Relaxed structures from a DFT study of an O vacancy holding one H in amorphous InGaZnO4 of low density (5.24 g/cm³)

They can include metastable forms and reference structures, such as a clean host or a free molecule. Learned potentials proposed many of the starting structures, and made any amorphous part.

A periodic cell (Ga24HIn24O95Zn24, charge +1), relaxed in r2SCAN:
168
Lattice="13.4327 0 0 0 13.4327 0 0 0 13.4327" pbc="T T T"
O 3.031 0.271 0.044
O 3.953 6.052 0.259
O 1.691 2.802 0.352
Zn 7.25 12.464 0.444
Zn 7.464 3.869 0.529
Ga 3.398 2.041 0.561
In 5.813 6.92 0.704
In 1.497 9.859 0.841
O 13.251 5.159 0.91
In 9.648 6.376 0.964
O 10.022 8.408 0.981
O 12.847 9.459 1.213
Ga 8.568 9.45 1.27
In 4.221 12.647 1.407
O 3.212 10.727 1.506
Ga 0.994 3.951 1.636
In 13.108 7.214 1.623
O 7.247 8.19 1.567
O 8.264 5.23 1.81
Zn 3.007 6.492 1.847
O 4.27 1.378 2.026
O 6.519 13.19 2.114
O 7.01 2.888 2.172
O 1.614 7.842 2.187
O 11.26 6.151 2.46
Zn 11.645 4.239 2.645
O 2.225 4.85 2.631
Ga 5.985 1.522 2.66
O 13.148 3.068 2.674
O 4.775 7.445 2.662
O 8.444 10.601 2.681
O 5.602 10.473 2.759
Ga 6.161 8.74 2.927
Ga 12.594 10.013 2.97
O 0.913 10.523 3.269
Ga 3.817 10.592 3.252
O 10.111 3.438 3.375
In 8.054 4.099 3.545
O 3.461 12.43 3.487
O 11.292 11.05 3.646
In 6.984 11.82 3.625
O 12.489 8.216 3.7
Ga 10.867 7.241 3.934
O 9.248 8.033 3.918
Zn 1.602 8.739 3.904
O 0.066 0.168 4.071
Zn 1.476 12.242 4.09
Ga 0.008 2.013 4.161
In 9.56 10.107 4.409
O 5.858 1.239 4.479
Zn 2.071 4.492 4.502
O 3.476 9.328 4.513
Zn 11.865 12.68 4.589
O 6.824 5.364 4.658
O 6.455 8.415 4.706
Ga 10.228 2.287 4.792
O 1.625 2.623 4.788
O 10.276 0.414 4.906
In 4.628 7.462 4.875
Zn 4.398 13.336 4.945
Zn 7.83 7.032 4.967
O 8.409 2.715 5.188
O 12.033 2.542 5.332
O 8.378 11.668 5.257
O 5.651 11.886 5.297
O 3.854 5.566 5.365
O 0.865 5.48 5.725
O 11.155 6.67 5.663
Ga 6.933 1.86 5.842
O 1.408 8.248 5.762
In 13.086 7.188 5.876
O 2.083 11.698 5.877
Zn 5.71 4.925 6.159
Zn 1.91 1.531 6.272
O 10.31 9.54 6.265
O 12.31 11.804 6.347
Ga 9.47 0.138 6.529
O 3.642 0.697 6.515
Ga 6.993 11.995 6.501
In 2.846 9.862 6.594
In 2.429 6.421 6.694
O 8.398 6.77 6.74
O 7.618 0.382 6.759
O 5.83 2.976 6.878
Zn 10.016 7.732 6.967
O 3.884 7.981 6.974
Ga 11.018 10.894 7.237
O 0.479 0.884 7.311
H 3.048 3.273 7.341
In 0.648 12.153 7.3
O 10.101 1.766 7.36
In 12.307 2.221 7.385
Ga 4.22 2.228 7.491
O 9.97 12.325 7.814
O 5.781 5.689 8.001
O 13.016 7.487 8.044
O 1.168 10.073 8.044
O 7.037 11.286 8.119
O 3.953 10.961 8.196
Zn 3.574 12.915 8.207
O 12.891 3.878 8.519
In 7.515 6.99 8.552
O 2.303 6.006 8.691
Ga 13.233 9.135 8.833
O 11.568 9.961 8.753
Ga 9.179 2.15 8.918
Zn 6.308 4.046 8.902
O 9.508 7.95 8.925
O 4.225 1.166 8.981
In 4.34 7.236 9.016
Zn 5.673 10.215 9.04
O 1.755 12.579 9.036
In 0.091 5.767 9.102
O 6.095 8.338 9.14
Zn 8.341 12.109 9.17
O 12.123 1.528 9.424
O 7.525 2.684 9.483
Zn 10.921 13.355 9.578
Zn 0.354 0.425 9.713
O 9.045 0.441 9.835
In 2.456 10.619 9.79
Ga 10.144 9.401 9.86
O 12.46 12.358 9.986
O 10.068 3.27 10.06
Ga 11.893 3.385 10.088
O 8.205 5.741 10.131
O 3.427 8.853 10.223
O 5.03 3.938 10.302
O 11.754 5.463 10.286
O 9.274 10.927 10.39
Zn 2.537 5.102 10.487
O 0.33 9.489 10.592
In 10.026 6.549 10.689
In 4.258 2.108 10.819
O 6.08 11.03 10.778
O 2.369 3.23 10.885
Zn 8.415 4.063 10.988
O 3.967 6.4 10.983
O 0.856 6.042 11.079
O 3.272 12.012 11.227
O 5.699 0.606 11.342
O 10.663 8.445 11.31
In 7.709 1.162 11.39
O 1.022 0.79 11.525
Ga 5.071 12.333 11.548
In 12.734 11.139 11.567
O 12.855 3.377 11.721
Zn 0.743 7.888 11.727
Ga 3.71 8.048 11.921
Ga 1.054 2.584 11.982
In 4.877 4.836 12.191
Ga 9.324 11.387 12.181
In 12.511 5.415 12.341
Ga 1.976 12.844 12.28
O 8.025 2.889 12.411
Zn 6.257 10.005 12.407
O 10.343 5.623 12.63
O 8.517 13.013 12.569
O 11.03 10.929 12.698
O 4.505 2.85 12.829
O 2.183 8.523 12.815
O 5.292 8.451 12.76
O 0.9 11.464 12.846
O 6.67 5.405 13.02
O 12.699 7.454 12.989
Zn 11.362 8.957 13.105
O 8.051 10.45 13.228
O 5.477 11.872 13.322

A periodic cell (Ga24HIn24O95Zn24, charge +1), relaxed in HSE06:
168
Lattice="13.4327 0 0 0 13.4327 0 0 0 13.4327" pbc="T T T"
O 3.021 0.262 0.057
O 3.913 6.109 0.208
O 1.694 2.795 0.354
Zn 7.468 3.856 0.531
Zn 7.246 12.458 0.455
Ga 3.397 2.029 0.562
In 5.775 6.947 0.681
In 1.5 9.858 0.841
O 13.252 5.153 0.901
In 9.676 6.35 0.96
O 9.991 8.379 0.967
O 12.856 9.459 1.192
Ga 8.546 9.425 1.262
In 4.205 12.64 1.409
O 3.206 10.724 1.517
Ga 0.988 3.942 1.629
In 13.111 7.207 1.616
O 7.224 8.171 1.564
O 8.329 5.178 1.796
Zn 2.999 6.487 1.84
O 4.287 1.358 2.008
O 6.533 13.172 2.136
O 7.013 2.868 2.175
O 1.599 7.834 2.185
O 11.275 6.144 2.463
Zn 11.645 4.22 2.634
O 2.227 4.839 2.612
Ga 5.992 1.503 2.664
O 13.162 3.063 2.683
O 4.761 7.429 2.661
O 8.443 10.568 2.674
O 5.598 10.438 2.775
Ga 6.152 8.706 2.932
Ga 12.589 10.011 2.941
O 0.903 10.521 3.247
Ga 3.818 10.584 3.257
O 10.122 3.4 3.357
In 8.075 4.066 3.527
O 3.469 12.42 3.482
O 11.293 11.037 3.635
In 6.987 11.78 3.616
O 12.494 8.219 3.669
Ga 10.889 7.243 3.932
O 9.269 8.026 3.937
Zn 1.572 8.746 3.902
O 0.058 0.159 4.037
Zn 1.473 12.239 4.068
Ga 0.02 1.996 4.166
In 9.571 10.096 4.399
O 5.846 1.262 4.482
Zn 2.05 4.491 4.481
O 3.458 9.325 4.516
Zn 11.863 12.671 4.577
O 6.886 5.319 4.666
O 6.437 8.371 4.704
Ga 10.243 2.267 4.775
O 1.625 2.626 4.789
O 10.28 0.405 4.925
In 4.595 7.489 4.882
Zn 4.406 13.332 4.946
Zn 7.836 7.012 4.977
O 8.43 2.697 5.177
O 8.368 11.625 5.229
O 12.038 2.523 5.334
O 5.673 11.896 5.284
O 3.876 5.594 5.377
O 0.881 5.49 5.722
O 11.177 6.692 5.663
Ga 6.949 1.859 5.825
O 1.399 8.237 5.761
In 13.096 7.176 5.907
O 2.064 11.666 5.856
Zn 5.734 4.93 6.155
O 10.323 9.563 6.26
Zn 1.954 1.664 6.356
O 12.314 11.831 6.363
O 3.645 0.671 6.526
Ga 7.019 11.994 6.48
Ga 9.491 0.17 6.557
In 2.811 9.851 6.603
O 7.636 0.379 6.732
In 2.439 6.41 6.697
O 8.396 6.801 6.76
O 5.841 2.966 6.871
Zn 10.013 7.76 6.965
O 3.855 7.988 6.989
Ga 11.024 10.911 7.237
O 0.49 0.912 7.283
H 3.025 3.178 7.314
In 0.666 12.191 7.265
O 10.113 1.78 7.384
In 12.317 2.232 7.385
Ga 4.272 2.18 7.487
O 9.972 12.335 7.818
O 5.794 5.706 8.002
O 13.021 7.501 8.06
O 1.161 10.086 8.055
O 7.037 11.315 8.108
O 3.934 10.956 8.192
Zn 3.56 12.915 8.217
O 12.877 3.897 8.509
In 7.524 7.004 8.567
O 2.274 5.988 8.673
Ga 13.227 9.156 8.843
O 11.562 9.976 8.754
Ga 9.185 2.164 8.931
Zn 6.317 4.078 8.923
O 9.508 7.963 8.935
O 4.232 1.166 9
In 4.344 7.265 9.018
Zn 5.683 10.235 9.024
O 1.732 12.577 9.023
In 0.078 5.779 9.105
O 6.096 8.349 9.12
Zn 8.358 12.107 9.165
O 12.138 1.539 9.415
O 7.542 2.714 9.479
Zn 10.92 13.389 9.616
Zn 0.343 0.41 9.741
O 9.035 0.458 9.846
In 2.461 10.624 9.779
Ga 10.147 9.41 9.865
O 10.087 3.266 10.071
Ga 11.906 3.391 10.084
O 8.218 5.76 10.145
O 12.432 12.381 10.068
O 3.398 8.848 10.225
O 5.049 3.943 10.326
O 11.752 5.47 10.285
O 9.262 10.921 10.403
Zn 2.524 5.113 10.471
O 0.299 9.504 10.605
In 10.037 6.559 10.687
In 4.272 2.126 10.821
O 6.048 11.047 10.775
O 2.383 3.238 10.893
Zn 8.444 4.06 10.982
O 3.968 6.401 10.958
O 0.843 6.053 11.069
O 3.258 12.027 11.218
O 5.704 0.618 11.347
O 10.66 8.445 11.306
In 7.712 1.159 11.408
O 1.032 0.799 11.536
In 12.73 11.142 11.607
Ga 5.057 12.351 11.553
O 12.873 3.388 11.709
Zn 0.725 7.899 11.731
Ga 3.691 8.032 11.922
Ga 1.067 2.59 11.982
In 4.855 4.843 12.199
Ga 9.318 11.382 12.192
In 12.513 5.414 12.336
Ga 1.969 12.846 12.288
O 8.03 2.884 12.404
Zn 6.249 10.014 12.389
O 10.356 5.626 12.62
O 8.512 13.008 12.576
O 5.281 8.459 12.733
O 11.018 10.917 12.705
O 4.481 2.86 12.83
O 2.172 8.539 12.807
O 0.898 11.472 12.863
O 12.69 7.439 12.998
O 6.618 5.394 13.071
Zn 11.342 8.939 13.11
O 8.04 10.442 13.229
O 5.464 11.894 13.324

A periodic cell (Ga24HIn24O95Zn24, net moment 1 μB), relaxed in r2SCAN:
168
Lattice="13.4327 0 0 0 13.4327 0 0 0 13.4327" pbc="T T T"
O 3.053 0.312 0.067
O 3.864 6.124 0.228
O 1.719 2.841 0.365
Zn 7.191 12.477 0.439
Ga 3.428 2.074 0.592
Zn 7.356 3.869 0.569
In 5.709 6.991 0.745
O 13.154 5.117 0.917
O 9.881 8.374 0.918
In 1.504 9.918 0.855
In 9.622 6.346 0.963
O 12.801 9.581 0.976
Ga 8.429 9.412 1.286
In 4.195 12.643 1.437
O 3.279 10.697 1.51
Ga 0.977 3.967 1.633
In 13.035 7.23 1.596
O 7.164 8.133 1.722
O 8.306 5.14 1.795
Zn 2.952 6.592 1.849
O 4.241 1.391 2.077
O 1.526 7.907 2.144
O 6.439 13.12 2.118
O 6.992 2.832 2.184
O 11.213 6.121 2.493
Zn 11.671 4.222 2.568
O 2.173 4.941 2.593
Ga 5.967 1.475 2.681
O 13.184 3.05 2.673
O 4.661 7.33 2.75
Ga 12.512 10.122 2.733
O 8.447 10.593 2.664
O 5.602 10.319 2.895
O 0.849 10.631 3.042
Ga 6.047 8.557 3.131
O 10.173 3.278 3.203
Ga 3.807 10.531 3.281
O 12.406 8.332 3.38
In 8.154 3.999 3.506
O 3.485 12.389 3.51
O 11.262 11.103 3.565
In 6.944 11.75 3.635
Zn 1.39 8.83 3.855
O 0.073 0.165 3.973
Ga 10.996 7.269 3.993
O 9.32 7.985 4.015
Zn 1.477 12.244 4.045
Ga 0.083 1.999 4.163
Zn 2.148 4.53 4.431
In 9.592 10.091 4.375
O 5.92 1.13 4.478
O 3.342 9.256 4.487
Zn 11.924 12.648 4.574
Ga 10.333 2.209 4.668
O 1.711 2.636 4.72
O 7.027 5.241 4.688
O 6.298 8.158 4.884
O 10.364 0.373 4.974
Zn 7.868 6.964 4.996
Zn 4.373 13.308 5.009
O 8.541 2.602 5.113
In 4.358 7.358 5.115
O 8.357 11.594 5.215
O 12.072 2.582 5.291
O 5.649 11.88 5.349
O 3.992 5.304 5.495
O 11.472 6.791 5.701
O 0.994 8.743 5.683
Ga 7.057 1.776 5.767
O 2.094 11.726 5.845
O 1.19 5.392 5.917
Zn 5.939 4.861 6.206
In 0.029 7.06 6.176
O 10.253 9.566 6.28
O 12.32 11.762 6.319
Zn 1.935 1.759 6.4
O 3.677 0.849 6.526
Ga 7.048 11.968 6.494
Ga 9.562 0.204 6.609
In 2.678 9.816 6.572
O 7.704 0.338 6.762
O 6.053 2.926 6.798
O 8.524 6.728 6.762
Zn 10.129 7.723 6.921
O 0.385 0.861 7.034
O 3.697 8.024 7.007
In 2.777 4.684 7.164
Ga 11.023 10.89 7.225
In 0.65 12.206 7.244
In 12.317 2.241 7.356
O 10.131 1.817 7.452
Ga 4.503 2.267 7.517
H 1.897 3.032 7.56
O 10.031 12.347 7.856
O 5.864 5.673 8.03
O 7.079 11.28 8.124
O 13.044 7.513 8.227
O 1.122 10.168 8.161
O 3.932 11.062 8.182
Zn 3.559 13.011 8.166
O 12.865 3.911 8.518
In 7.492 7.069 8.484
O 2.3 5.866 8.774
O 11.532 9.989 8.772
In 4.213 7.303 8.927
O 9.482 7.984 8.917
Ga 13.206 9.202 8.945
O 4.22 1.252 9.002
Ga 9.171 2.173 8.995
Zn 5.641 10.262 8.989
O 1.733 12.709 8.984
O 6.022 8.367 9.072
In 0.112 5.77 9.206
Zn 8.348 12.161 9.17
Zn 6.641 4.312 9.283
O 12.188 1.513 9.401
O 7.489 2.584 9.516
Zn 10.942 13.344 9.619
Zn 0.34 0.389 9.801
In 2.494 10.73 9.757
O 9.084 0.441 9.877
Ga 10.106 9.446 9.868
Ga 11.929 3.336 10.078
O 8.188 5.62 10.068
O 10.109 3.223 10.181
O 3.346 8.907 10.211
O 12.448 12.368 10.153
O 11.725 5.469 10.303
O 5.102 4.019 10.37
O 9.197 10.931 10.408
Zn 2.53 5.173 10.64
In 9.996 6.594 10.56
O 0.18 9.486 10.73
In 4.308 2.196 10.842
O 6.006 11.062 10.752
O 2.404 3.279 10.932
O 3.967 6.478 10.956
O 0.82 6.052 11.19
O 3.241 12.101 11.212
O 10.579 8.449 11.311
O 5.683 0.66 11.369
In 7.69 1.25 11.371
Zn 8.851 4.204 11.407
Ga 5.048 12.391 11.537
O 1.014 0.839 11.576
O 12.866 3.375 11.717
In 12.696 11.15 11.743
Zn 0.637 7.906 11.821
Ga 3.653 8.098 11.9
Ga 1.084 2.622 12.011
In 4.864 4.915 12.225
Ga 9.226 11.405 12.194
In 12.422 5.376 12.349
Ga 1.978 12.903 12.315
Zn 6.173 10.053 12.391
O 8.047 2.903 12.503
O 10.145 5.512 12.531
O 8.426 13.036 12.553
O 10.912 10.959 12.744
O 2.131 8.548 12.822
O 5.227 8.498 12.769
O 4.538 2.91 12.883
O 0.918 11.545 12.912
O 12.525 7.386 13.007
O 6.63 5.473 13.109
Zn 11.248 8.977 13.099
O 7.956 10.444 13.242
O 5.419 11.889 13.302

A periodic cell (Ga24HIn24O95Zn24, net moment 1 μB), relaxed in HSE06:
168
Lattice="13.4327 0 0 0 13.4327 0 0 0 13.4327" pbc="T T T"
O 3.031 0.292 0.098
O 3.828 6.165 0.18
O 1.72 2.829 0.367
Zn 7.191 12.474 0.446
Ga 3.424 2.053 0.592
Zn 7.363 3.858 0.571
In 5.676 7.009 0.728
O 13.153 5.106 0.906
O 9.854 8.349 0.911
In 1.504 9.916 0.852
In 9.642 6.329 0.96
O 12.807 9.594 0.957
Ga 8.411 9.394 1.283
In 4.188 12.633 1.446
O 3.266 10.696 1.528
Ga 0.967 3.954 1.623
In 13.036 7.214 1.594
O 7.138 8.127 1.714
O 8.358 5.102 1.784
Zn 2.943 6.579 1.84
O 4.262 1.372 2.061
O 1.508 7.893 2.138
O 6.452 13.103 2.138
O 6.997 2.818 2.188
O 11.222 6.111 2.494
Zn 11.658 4.202 2.554
O 2.167 4.925 2.576
Ga 5.979 1.459 2.681
O 13.181 3.04 2.664
O 4.649 7.319 2.716
Ga 12.509 10.118 2.709
O 8.448 10.568 2.66
O 5.593 10.296 2.917
O 0.841 10.622 3.033
Ga 6.023 8.53 3.123
O 10.171 3.249 3.195
O 12.397 8.33 3.349
Ga 3.805 10.525 3.294
In 8.161 3.98 3.495
O 3.488 12.381 3.516
O 11.265 11.09 3.555
In 6.95 11.715 3.627
Zn 1.376 8.832 3.846
O 0.068 0.16 3.965
Ga 11.005 7.265 3.987
O 9.335 7.984 4.028
Zn 1.473 12.238 4.031
Ga 0.074 1.99 4.154
Zn 2.128 4.525 4.415
In 9.603 10.082 4.365
O 5.917 1.16 4.48
O 3.334 9.243 4.49
Zn 11.919 12.637 4.571
Ga 10.337 2.199 4.663
O 1.698 2.635 4.705
O 7.066 5.213 4.696
O 6.275 8.123 4.87
O 10.37 0.37 4.988
Zn 7.867 6.954 5.001
Zn 4.397 13.321 5.002
O 8.554 2.596 5.11
In 4.346 7.378 5.155
O 8.354 11.561 5.194
O 12.072 2.574 5.291
O 5.675 11.9 5.337
O 4.001 5.338 5.518
O 11.483 6.801 5.695
O 0.993 8.717 5.678
Ga 7.07 1.778 5.762
O 2.068 11.699 5.84
O 1.196 5.412 5.898
Zn 5.953 4.853 6.211
In 0.023 7.055 6.19
O 10.266 9.582 6.27
O 12.327 11.768 6.332
Zn 1.938 1.767 6.383
O 3.676 0.858 6.523
Ga 7.073 11.971 6.478
Ga 9.583 0.225 6.627
In 2.636 9.806 6.573
O 7.727 0.336 6.739
O 6.063 2.913 6.798
O 8.515 6.761 6.772
Zn 10.124 7.741 6.913
O 0.385 0.874 7.024
O 3.686 8.05 7.031
In 2.764 4.705 7.152
Ga 11.029 10.895 7.228
In 0.654 12.225 7.234
In 12.331 2.255 7.354
O 10.146 1.829 7.469
Ga 4.507 2.274 7.504
H 1.906 3.064 7.554
O 10.045 12.356 7.856
O 5.893 5.677 8.039
O 7.095 11.304 8.113
O 13.06 7.52 8.231
O 1.126 10.172 8.188
O 3.942 11.083 8.177
Zn 3.559 13.035 8.171
O 12.852 3.928 8.512
In 7.498 7.07 8.496
O 2.274 5.863 8.758
O 11.526 9.987 8.772
In 4.217 7.338 8.942
O 9.483 7.983 8.927
O 4.219 1.281 8.998
Ga 9.184 2.179 9.009
Ga 13.203 9.21 8.961
Zn 5.666 10.282 8.976
O 1.728 12.711 8.968
O 6.028 8.376 9.051
In 0.098 5.779 9.211
Zn 8.38 12.157 9.164
Zn 6.657 4.328 9.313
O 12.209 1.521 9.391
O 7.51 2.592 9.53
Zn 10.957 13.369 9.639
In 2.535 10.749 9.736
Zn 0.345 0.381 9.822
O 9.091 0.451 9.886
Ga 10.107 9.442 9.876
Ga 11.946 3.334 10.075
O 8.203 5.631 10.086
O 10.133 3.219 10.186
O 3.33 8.916 10.22
O 12.443 12.384 10.206
O 11.723 5.479 10.308
O 5.123 4.028 10.404
O 9.193 10.922 10.417
Zn 2.519 5.186 10.619
In 9.999 6.595 10.562
In 4.318 2.214 10.834
O 0.101 9.468 10.755
O 5.981 11.074 10.755
O 2.417 3.291 10.939
O 3.963 6.484 10.936
O 0.807 6.059 11.182
O 3.236 12.12 11.207
O 10.544 8.44 11.322
O 5.684 0.672 11.358
In 7.69 1.251 11.372
Zn 8.898 4.19 11.425
Ga 5.042 12.408 11.542
O 1.035 0.848 11.582
O 12.885 3.384 11.706
Zn 0.617 7.909 11.835
In 12.691 11.15 11.77
Ga 3.637 8.087 11.905
Ga 1.099 2.628 12.009
In 4.839 4.913 12.24
Ga 9.22 11.402 12.199
In 12.426 5.375 12.344
Ga 1.974 12.901 12.325
Zn 6.168 10.059 12.382
O 8.058 2.891 12.501
O 10.16 5.506 12.535
O 8.418 13.032 12.549
O 10.904 10.951 12.742
O 5.218 8.503 12.752
O 2.12 8.563 12.816
O 4.509 2.906 12.879
O 0.918 11.544 12.914
O 12.512 7.371 13.026
Zn 11.229 8.964 13.105
O 6.578 5.457 13.158
O 7.949 10.442 13.246
O 5.41 11.912 13.307

A periodic cell (Ga24HIn24O95Zn24, charge -1), relaxed in r2SCAN:
168
Lattice="13.4327 0 0 0 13.4327 0 0 0 13.4327" pbc="T T T"
O 3.111 0.288 0.06
O 3.772 6.334 0.059
O 1.74 2.837 0.347
Zn 7.427 3.853 0.541
Zn 7.242 12.321 0.501
Ga 3.426 2.046 0.622
In 5.727 7.016 0.731
O 13.232 5.181 0.923
In 1.52 9.948 0.858
O 9.955 8.393 1.027
O 12.831 9.63 1.007
In 9.686 6.352 1.058
Ga 8.472 9.395 1.358
In 4.243 12.62 1.435
O 3.302 10.698 1.526
Ga 1 3.976 1.617
In 13.051 7.262 1.617
O 8.34 5.112 1.79
Zn 2.943 6.631 1.792
O 7.19 8.127 1.756
O 4.261 1.369 2.094
O 6.448 13.079 2.115
O 7.055 2.77 2.155
O 1.539 7.937 2.157
O 2.289 4.915 2.492
O 11.26 6.12 2.576
O 4.665 7.335 2.648
Ga 5.995 1.444 2.673
O 13.194 3.065 2.652
Zn 11.691 4.23 2.667
O 8.456 10.635 2.688
Ga 12.527 10.156 2.756
O 5.612 10.312 2.925
Ga 6.026 8.537 3.134
O 0.868 10.666 3.055
O 10.178 3.283 3.261
Ga 3.815 10.541 3.3
O 12.401 8.362 3.397
In 8.153 3.977 3.502
O 3.51 12.396 3.524
O 11.282 11.122 3.617
In 6.928 11.76 3.684
Zn 1.392 8.858 3.859
O 0.067 0.169 3.974
Ga 10.983 7.312 4.028
O 9.298 8.022 4.035
Zn 1.495 12.28 4.037
Ga 0.11 2.005 4.15
Zn 2.237 4.545 4.35
In 9.599 10.124 4.416
O 5.954 1.049 4.462
O 3.335 9.255 4.485
O 1.768 2.628 4.589
O 6.995 5.237 4.63
Zn 11.925 12.678 4.615
Ga 10.321 2.209 4.725
O 6.238 8.118 4.883
O 10.329 0.365 4.979
Zn 7.833 6.956 5.015
O 8.512 2.608 5.142
Zn 4.351 13.293 5.076
In 4.29 7.372 5.152
O 12.09 2.561 5.285
O 8.347 11.614 5.257
O 3.866 5.335 5.448
O 5.629 11.852 5.396
O 1.058 5.449 5.705
O 11.426 6.846 5.739
O 0.951 8.829 5.676
Ga 7.012 1.786 5.777
O 2.115 11.766 5.837
Zn 5.753 4.848 6.02
In 13.428 7.13 6.141
O 10.298 9.615 6.313
Zn 2.077 1.992 6.393
O 12.312 11.905 6.424
Ga 7.029 11.992 6.534
Ga 9.537 0.2 6.622
O 3.684 0.794 6.632
In 2.642 9.859 6.585
O 5.876 2.916 6.671
O 7.677 0.362 6.787
O 8.498 6.756 6.764
O 0.551 1.006 7.023
Zn 10.105 7.757 6.981
O 3.634 8.072 7.005
In 2.42 4.516 7.078
In 0.71 12.336 7.236
Ga 11.038 10.941 7.287
O 10.171 1.8 7.422
In 12.37 2.252 7.354
Ga 4.432 2.213 7.667
O 5.742 5.767 7.862
O 9.994 12.371 7.907
O 1.113 10.216 8.142
O 13.02 7.576 8.201
O 3.903 11.012 8.237
O 7.074 11.285 8.15
Zn 3.563 12.954 8.287
O 12.895 3.942 8.499
In 7.475 7.032 8.508
H 4.373 3.572 8.566
O 2.208 5.845 8.66
Zn 6.118 4.109 8.755
O 11.526 10.031 8.837
Ga 9.187 2.269 8.934
In 4.191 7.293 8.865
O 9.498 7.942 8.925
Ga 13.204 9.254 8.923
O 6 8.359 9.038
Zn 5.638 10.243 8.989
O 4.348 1.08 9.14
O 1.7 12.686 9.057
O 7.519 2.856 9.211
In 0.048 5.836 9.191
Zn 8.337 12.14 9.229
O 12.214 1.533 9.382
Zn 10.91 13.43 9.612
In 2.459 10.646 9.816
Zn 0.317 0.395 9.85
O 9.015 0.506 9.877
Ga 10.098 9.373 9.89
O 10.11 3.252 10.134
Ga 11.913 3.391 10.073
O 8.085 5.828 10.168
O 3.308 8.802 10.237
O 11.726 5.474 10.325
O 12.372 12.456 10.27
O 9.208 10.893 10.438
Zn 2.476 5.202 10.52
O 5.645 3.925 10.665
In 9.937 6.463 10.75
O 0.264 9.565 10.696
O 6.089 11.066 10.738
O 4.01 6.371 10.849
In 4.532 2.18 10.891
Zn 7.759 4.103 10.903
O 2.611 3.34 10.955
O 0.845 6.124 11.148
O 3.313 12.073 11.2
O 10.537 8.398 11.355
O 5.856 0.619 11.476
O 1.135 0.888 11.543
Ga 5.116 12.374 11.543
In 7.891 1.113 11.575
O 12.996 3.436 11.645
Zn 0.715 7.973 11.799
In 12.717 11.162 11.767
Ga 3.675 7.955 11.938
Ga 1.205 2.675 11.951
Ga 9.286 11.299 12.23
In 4.756 4.898 12.273
Zn 6.222 10.006 12.339
Ga 2.047 12.912 12.273
O 8.014 2.936 12.394
In 12.494 5.424 12.365
O 10.372 5.642 12.705
O 5.304 8.443 12.683
O 8.578 12.942 12.712
O 2.188 8.634 12.807
O 10.965 10.894 12.786
O 4.552 2.895 12.941
O 0.96 11.583 12.895
O 12.655 7.464 13.008
Zn 11.277 8.921 13.111
O 6.527 5.407 13.196
O 7.989 10.371 13.268
O 5.464 11.826 13.303
